Relaxed point defects in Cd3Zn4Al4Se12 (P1)

Each is one defect in a periodic cell, named by the atoms that it adds and removes. Nearby atoms may have rearranged, and its site needn't be the most stable one. Unless it was free, the lattice is the bulk crystal's, which may come from another functional.

One Cd vacancy (Al12Cd8Se36Zn12), relaxed in r2SCANh:
68
Lattice="-5.7481 -8.7817 0.0012 -11.4022 -3.5798 7.6188 -14.7234 3.5829 -7.6132" pbc="T T T"
Se -18.265 -2.764 -6.988
Se -16.41 1.112 -5.844
Se -17.439 -6.081 -5.403
Cd -17.255 -1.242 -5.021
Se -20.723 -4.421 -4.628
Cd -12.319 0.434 -4.377
Al -21.633 -6.498 -3.853
Se -15.447 -2.752 -3.918
Al -12.956 -6.508 -3.834
Zn -16.631 -4.867 -3.526
Se -19.127 -1.028 -3.137
Se -10.447 -0.987 -3.142
Se -14.367 0.831 -2.676
Se -5.656 0.84 -2.649
Zn -20.067 -3.237 -2.503
Zn -11.384 -3.162 -2.507
Se -23.478 -6.205 -2.291
Se -14.766 -6.212 -2.263
Se -26.924 -4.492 -1.59
Se -18.16 -4.47 -1.634
Se -9.495 -4.437 -1.613
Zn -18.153 0.177 -1.235
Zn -9.418 0.169 -1.241
Al -27.874 -6.561 -0.952
Al -19.123 -6.52 -1.044
Al -10.465 -6.485 -1.011
Se -21.94 -2.751 -1.037
Se -13.288 -2.737 -1.047
Se -4.609 -2.741 -1.031
Al -22.625 -4.902 -0.379
Al -13.924 -4.909 -0.383
Al -5.185 -4.905 -0.267
Se -26.125 -7.968 0.05
Se -17.418 -7.974 0.035
Se -8.784 -7.945 0.125
Cd -22.119 -9.009 0.516
Cd -7.657 -0.296 0.522
Se -20.886 -6.259 0.585
Se -12.201 -6.249 0.623
Zn -3.754 -1.608 0.946
Zn -21.186 -1.496 0.944
Zn -12.449 -1.476 0.856
Se -15.799 -4.713 1.115
Se -24.451 -4.69 1.156
Se -7.089 -4.672 1.171
Se -19.089 -2.437 1.78
Se -10.407 -2.426 1.776
Al -25.302 -6.758 1.996
Al -16.616 -6.789 1.991
Al -7.813 -6.759 2.086
Se -20.114 -9.752 2.248
Se -11.411 -9.748 2.27
Cd -11.165 -4.767 2.599
Cd -19.984 -4.744 2.605
Se -23.477 -7.98 3.038
Se -14.784 -7.973 3.054
Cd -15.123 -3.287 3.22
Cd -6.335 -3.278 3.343
Se -18.172 -6.305 3.68
Se -9.451 -6.348 3.716
Al -15.607 -10.109 3.779
Zn -19.423 -8.328 4.09
Zn -10.617 -8.441 4.192
Se -13.151 -4.636 4.415
Se -8.383 -2.77 4.976
Zn -14.091 -6.829 5.199
Se -17.463 -9.669 5.326
Zn -12.838 -2.904 5.958
